Relaxed structures from a DFT study of a regular Si-Si bond near the interface of Si4O5N2 on Si(001)

They can include metastable forms and reference structures, such as a clean host or a free molecule. Learned potentials proposed many of the starting structures, and made any amorphous part.

A periodic cell (H12N44O108Si308, charge +2), relaxed in HSE06:
472
Lattice="11.5491 11.5491 0 -11.5491 11.5491 0 -0.5436 -0.5228 28.8671" pbc="T T T"
O -0.632 7.279 0.158
O -0.633 18.836 0.171
O -8.247 11.316 0.347
O -11.158 11.351 0.332
O 0.392 11.351 0.331
O 3.302 11.319 0.351
Si -1.249 11.417 0.52
Si 10.3 11.418 0.524
Si -2.246 3.829 0.573
O 5.153 6.029 0.618
Si -6.607 11.244 0.634
Si 4.943 11.248 0.638
Si -2.25 15.382 0.582
O 5.155 17.577 0.615
Si 2.198 3.562 0.666
Si -6.974 7.535 0.678
Si 4.575 7.537 0.682
Si 2.196 15.112 0.664
Si -6.364 14.838 0.833
Si 5.183 14.838 0.834
Si -2.073 7.442 0.997
Si 2.275 7.583 1.041
Si -2.075 18.994 1.007
Si 2.275 19.131 1.041
Si -9.704 11.348 1.139
Si 1.844 11.35 1.14
Si -1.985 13.335 1.831
Si 9.565 13.335 1.831
O -5.996 8.071 1.864
O 5.551 8.072 1.87
Si 1.796 5.521 2.041
Si -1.994 9.571 1.969
Si 9.554 9.575 1.975
Si 1.794 17.07 2.042
Si -6.066 13.007 2.139
Si 5.483 13.008 2.142
Si -6.082 16.785 2.055
Si 5.469 16.784 2.053
Si -2.166 5.512 2.226
Si -9.706 13.376 2.245
Si 1.842 13.378 2.244
Si -2.173 17.064 2.234
Si -6.016 9.662 2.301
Si 5.533 9.664 2.304
Si 1.816 9.421 2.396
Si 1.816 20.969 2.396
Si -3.968 13.267 3.268
Si 7.582 13.268 3.269
Si -0.191 1.857 3.422
Si -4.153 5.599 3.421
Si -0.147 5.555 3.434
Si -3.93 9.648 3.394
Si 7.617 9.649 3.398
Si -0.192 13.407 3.422
Si -0.15 17.104 3.436
Si -4.159 17.15 3.427
Si 3.646 5.558 3.519
Si -0.213 9.452 3.525
Si 3.648 17.108 3.518
Si -0.212 21 3.527
Si -7.848 13.27 3.64
Si 3.699 13.272 3.64
Si -7.861 9.564 3.751
Si 3.687 9.567 3.753
Si -4.05 7.605 4.705
Si 7.497 7.607 4.709
Si -4.053 15.194 4.739
Si 7.497 15.195 4.738
Si -0.194 7.493 4.816
Si -0.187 11.447 4.789
Si 11.362 11.445 4.79
Si -3.967 11.48 4.821
Si 7.58 11.482 4.823
Si -0.196 19.042 4.818
Si -0.172 3.701 4.866
Si 3.695 7.512 4.88
Si -7.851 15.232 4.922
Si 3.699 15.233 4.923
Si -0.173 15.251 4.867
Si 3.697 19.06 4.881
Si -7.907 11.446 5.061
Si 3.64 11.449 5.062
Si -2.143 7.527 6.134
Si -2.145 19.077 6.137
Si -2.137 3.697 6.164
Si 1.745 3.68 6.239
Si 1.733 7.532 6.188
Si -5.908 7.552 6.184
Si 5.637 7.553 6.184
Si -5.889 11.421 6.224
Si -2.075 11.443 6.194
Si 5.658 11.426 6.226
Si 9.473 11.439 6.195
Si -5.906 15.22 6.217
Si -2.138 15.247 6.164
Si 1.745 15.232 6.239
Si 5.645 15.221 6.217
Si 1.733 19.078 6.188
Si -9.884 11.432 6.257
Si 1.664 11.434 6.258
Si -2.133 5.627 7.538
Si -2.104 9.474 7.502
Si 1.707 9.472 7.535
Si 5.613 9.478 7.548
Si 9.438 9.472 7.509
Si -2.132 17.176 7.54
Si 1.707 21.019 7.531
Si 1.72 1.779 7.613
Si -5.903 5.625 7.552
Si 1.743 5.627 7.576
Si -5.929 9.475 7.55
Si -5.926 13.315 7.589
Si -2.101 13.343 7.572
Si 1.72 13.33 7.613
Si 5.626 13.318 7.594
Si 9.451 13.34 7.569
Si -5.902 17.174 7.551
Si 1.743 17.176 7.579
Si -4.017 5.629 8.945
Si -0.197 5.632 8.918
Si 3.696 5.632 8.909
Si -7.901 9.49 8.86
Si -4.004 9.479 8.902
Si -0.195 9.487 8.897
Si 3.647 9.497 8.865
Si 7.529 9.479 8.905
Si -7.871 13.299 8.914
Si -4.021 13.313 8.94
Si 3.678 13.307 8.915
Si 7.537 13.312 8.942
Si -4.018 17.179 8.945
Si -0.198 17.181 8.922
Si 3.697 17.181 8.912
Si -0.195 21.029 8.894
Si -0.19 1.777 8.953
Si -0.19 13.334 8.954
Si -7.891 7.596 10.248
Si 3.659 7.596 10.246
Si -7.862 15.226 10.25
Si -0.182 -0.167 10.298
Si -4.028 3.687 10.276
Si -0.18 3.698 10.283
Si -4.018 7.576 10.281
Si -0.182 7.587 10.263
Si 7.524 7.575 10.283
Si -7.889 11.375 10.268
Si -4.023 11.384 10.297
Si -0.18 11.392 10.3
Si 3.658 11.385 10.272
Si 7.516 11.383 10.301
Si -4.031 15.237 10.275
Si -0.177 15.249 10.29
Si 3.683 15.228 10.256
Si -0.179 19.136 10.267
Si -2.107 3.651 11.614
Si 1.77 3.655 11.614
Si -2.084 7.6 11.63
Si 1.742 7.567 11.636
Si -5.97 7.66 11.602
Si 5.571 7.65 11.612
Si -5.976 11.37 11.634
Si 5.563 11.401 11.647
Si -5.958 15.239 11.626
Si -2.114 15.198 11.61
Si 1.769 15.214 11.628
Si 5.596 15.236 11.622
Si 1.744 19.105 11.643
Si -2.09 19.155 11.623
Si -9.789 11.365 11.662
Si -2.1 11.411 11.664
Si 1.76 11.397 11.667
Si 9.443 11.375 11.657
Si -6.014 5.696 12.835
Si -2.07 17.165 12.834
Si -2.059 5.611 12.863
Si 1.752 5.589 12.935
Si 5.519 5.69 12.87
Si -2.138 1.742 13.014
Si -2.134 9.509 13.045
Si 1.796 9.474 13.048
Si -9.802 13.295 13.023
Si -5.949 13.287 12.972
Si -2.103 13.318 13.049
Si 5.558 13.312 13.011
Si 1.754 17.14 12.957
Si -9.751 9.459 13.065
Si -5.938 9.524 13.104
Si 5.634 9.533 13.086
Si 9.44 9.492 13.07
Si 1.744 13.314 13.05
Si -4.039 5.779 14.032
Si -4.037 17.327 14.032
Si -0.216 16.99 14.242
Si -0.173 5.423 14.26
Si 3.641 5.663 14.326
Si -0.172 9.489 14.339
Si 3.695 17.225 14.299
Si -0.209 1.667 14.364
Si -7.845 13.322 14.356
Si -4.063 13.276 14.374
Si -0.183 13.274 14.431
Si 7.473 13.277 14.374
Si 3.667 13.376 14.426
Si -0.153 20.954 14.382
Si -7.847 9.446 14.514
Si 3.716 9.524 14.475
Si -4.004 9.636 14.512
Si 7.553 9.634 14.516
Si -4.249 3.866 15.271
Si -4.205 15.414 15.276
Si -0.244 7.412 15.456
Si -0.13 18.908 15.528
Si -4.054 7.551 15.572
Si -4.007 19.096 15.576
Si 3.686 3.732 15.7
Si 3.595 15.367 15.74
Si -0.365 3.539 15.774
Si 3.838 7.523 15.831
Si -11.763 11.309 15.79
Si -0.192 11.337 15.809
Si -7.794 11.453 15.793
Si 3.728 11.476 15.821
Si -0.266 15.173 15.832
Si -7.819 7.467 15.867
Si -3.93 11.544 16.055
Si 7.61 11.547 16.056
Si 1.682 7.604 16.693
Si -2.539 3.869 16.754
Si -2.126 7.096 16.789
Si -2.478 15.412 16.752
Si -5.9 15.984 16.803
Si 5.602 15.998 16.795
Si -2.063 18.625 16.78
Si 1.71 3.369 16.938
H -9.829 13.261 16.938
Si 1.684 18.427 16.922
Si -5.78 6.798 16.95
Si 5.833 6.789 16.974
Si -9.803 11.625 16.997
Si 1.739 11.745 17.032
H 1.715 13.244 17.008
Si 1.695 15.928 17.065
Si -5.967 11.515 17.317
Si 5.571 11.531 17.318
N -2.258 5.433 17.401
N -2.266 16.977 17.424
Si -1.876 11.521 17.48
Si 9.662 11.512 17.478
O -3.265 2.761 17.777
O -3.256 14.301 17.76
O 1.344 8.067 18.177
O -6.196 10.119 18.201
O 5.352 10.131 18.205
O 1.386 19.405 18.216
O -5.507 15.493 18.344
O 6.032 15.509 18.336
N -1.789 7.641 18.407
O -2.081 10.233 18.443
N -5.909 12.899 18.427
N 5.636 12.91 18.431
N -1.798 19.187 18.411
O -1.3 1.115 18.526
O 1.962 3.616 18.518
O -5.243 6.983 18.493
O 6.306 6.97 18.522
O 9.464 10.234 18.45
O -1.307 12.668 18.535
O 1.981 15.27 18.547
Si -4.644 14.139 18.606
Si 6.883 14.156 18.613
Si -1.852 6.013 18.944
Si -1.856 17.564 18.961
O -0.418 5.45 19.434
Si -2.167 8.95 19.422
Si -9.699 11.498 19.386
Si 1.843 11.539 19.38
Si -2.169 20.491 19.422
O 3.413 8.697 19.546
O -0.422 17.014 19.468
O -8.132 8.675 19.56
Si -7.118 9.941 19.551
Si 4.43 9.973 19.555
N -7.989 11.45 19.598
N 3.558 11.472 19.61
Si 1.81 8.455 19.707
Si 1.812 19.922 19.68
Si -7.003 12.869 19.802
Si 4.534 12.895 19.803
N 1.04 1.472 19.941
Si -4.408 7.068 19.886
Si -4.4 18.622 19.916
Si -0.694 1.307 20.041
N -3.748 8.672 20.018
N 7.798 8.68 20.026
N -10.362 9.997 20.034
Si -0.687 12.888 20.042
N 1.039 13.063 19.952
Si 1.921 14.613 20.034
Si 1.923 3.013 20.053
N -3.059 5.932 20.12
N 1.198 10.041 20.093
O -4.14 13.852 20.1
O 7.398 13.869 20.106
N -3.063 17.484 20.142
O 1.351 7.121 20.577
N -8.069 14.061 20.582
N 3.477 14.089 20.578
O -1.161 9.047 20.741
O 1.355 18.665 20.672
O -1.164 20.572 20.743
Si 0.442 5.718 20.786
O -6.135 9.715 20.805
O 5.408 9.721 20.809
O -3.989 11.245 20.825
O 7.548 11.257 20.831
Si 0.438 17.269 20.827
O -1.396 2.482 20.905
O 1.338 4.314 20.916
H -5.414 6.837 20.923
H 6.132 6.851 20.945
O 10.606 11.527 20.904
O -0.95 11.561 20.912
O -1.408 14.057 20.904
O 1.323 15.867 20.969
Si -4.534 9.743 21.082
Si 7.01 9.754 21.088
Si -0.11 10.222 21.204
Si -4.493 12.733 21.241
Si 7.04 12.747 21.244
Si -0.095 21.734 21.181
N -6.176 12.71 21.339
N 5.361 12.729 21.344
Si -2.526 5.661 21.732
Si -2.533 17.207 21.754
N -0.782 5.896 22.013
N -0.799 17.441 22.04
H -8.629 12.049 22.085
H 2.897 12.082 22.086
Si -7.658 13.146 22.089
Si 3.874 13.174 22.085
O -2.893 4.165 22.207
O -2.913 15.713 22.23
Si -2.291 2.675 22.275
Si -2.293 14.228 22.28
O -3.458 6.707 22.539
O -3.558 13.217 22.458
O 7.988 13.224 22.458
O -4.243 9.266 22.608
O 7.3 9.271 22.613
O -3.467 18.256 22.557
O -10.988 10.366 22.657
O 0.52 10.388 22.691
Si -4.329 7.813 23.325
Si 7.215 7.82 23.335
O -5.914 7.428 23.371
O 5.63 7.434 23.379
O -1.38 2.443 23.574
O -1.379 13.983 23.575
Si -0.584 6.177 23.717
O -7.588 13.583 23.651
O 3.954 13.597 23.653
Si -0.593 17.723 23.736
H 1.2 4.681 23.762
H 1.229 16.267 23.751
O -0.737 7.756 24.075
O -0.753 19.302 24.094
Si -10.537 10.886 24.161
Si 1.006 10.9 24.185
H -4.474 4.371 24.345
N 0.855 5.46 24.306
O -8.317 8.084 24.345
N 0.849 17.01 24.319
O -1.914 5.553 24.424
O 3.229 8.089 24.351
O -9.039 11.496 24.363
O 2.511 11.499 24.367
H -4.468 15.923 24.359
O -1.92 17.098 24.446
O 0.043 0.542 24.602
Si -6.839 7.507 24.699
Si 4.707 7.513 24.708
O 0.054 12.109 24.651
N -3.722 7.748 24.921
Si -7.963 12.584 24.927
Si 3.585 12.594 24.926
N -3.727 19.304 24.931
Si -1.062 1.658 24.95
Si -1.069 13.216 24.962
N 0.884 9.487 25.135
N 0.885 21.032 25.124
N -4.436 4.95 25.169
N -4.438 16.507 25.181
Si -3.166 6.088 25.312
Si -3.17 17.645 25.326
O -6.936 6.022 25.376
O 4.61 6.03 25.389
Si -0.637 8.757 25.357
O -6.64 11.803 25.429
O 4.909 11.814 25.43
Si -0.637 20.308 25.368
Si -9.349 8.494 25.549
O -1.761 9.907 25.46
O 9.79 9.911 25.47
Si 2.197 8.496 25.555
O -2.343 12.461 25.613
O 9.215 12.463 25.615
N -6.173 8.612 25.836
N 5.373 8.62 25.842
O -0.529 2.765 25.985
Si 1.344 5.54 25.965
Si -4.493 8.828 26.045
N -4.279 10.549 26.042
N 7.269 10.556 26.045
O -0.566 14.335 25.997
Si 1.345 17.094 25.973
Si 7.053 8.836 26.053
O -8.504 13.505 26.136
O 3.041 13.51 26.138
Si -5.808 5.142 26.173
O 1.801 7.067 26.21
Si -5.809 16.697 26.183
O 1.808 18.621 26.216
Si -2.651 11.011 26.266
Si 8.898 11.016 26.27
O 2.473 4.463 26.387
O 2.475 16.018 26.395
O -0.655 7.902 26.721
O -8.59 9.367 26.663
O 2.954 9.361 26.675
Si -5.626 11.46 26.667
Si 5.922 11.467 26.668
O -0.647 19.465 26.738
N -6.449 15.227 26.807
N 5.099 15.226 26.806
N -2.671 6.156 26.932
N -2.671 17.72 26.944
N 0.001 5.241 27.006
Si -8.143 14.842 27.02
Si 3.405 14.844 27.021
N 0.002 16.803 27.016
Si -7.099 9.093 27.188
Si 4.449 9.098 27.195
O -5.084 12.843 27.31
O 6.469 12.847 27.314
Si -0.398 3.603 27.355
O -5.243 6.027 27.422
Si -1.085 6.502 27.424
Si -0.403 15.167 27.365
O -5.243 17.58 27.432
Si -1.083 18.063 27.436
O -4.088 8.373 27.554
O 7.453 8.382 27.564
Si -3.911 6.79 27.942
N -6.457 10.531 27.894
N 5.09 10.538 27.896
O -2.325 11.014 27.857
O 9.222 11.021 27.861
Si -5.477 14.298 27.94
Si 6.07 14.301 27.942
Si -3.914 18.348 27.952
O 0.711 2.836 28.227
O -7.179 7.893 28.248
O 0.712 14.388 28.221
O -1.676 3.576 28.308
O 4.375 7.897 28.256
O -1.666 15.152 28.337
O -4.128 3.427 28.51
H 1.215 7.292 28.549
O -4.121 14.968 28.502
H 1.216 18.842 28.55
N -8.363 14.545 28.734
N 3.185 14.546 28.736
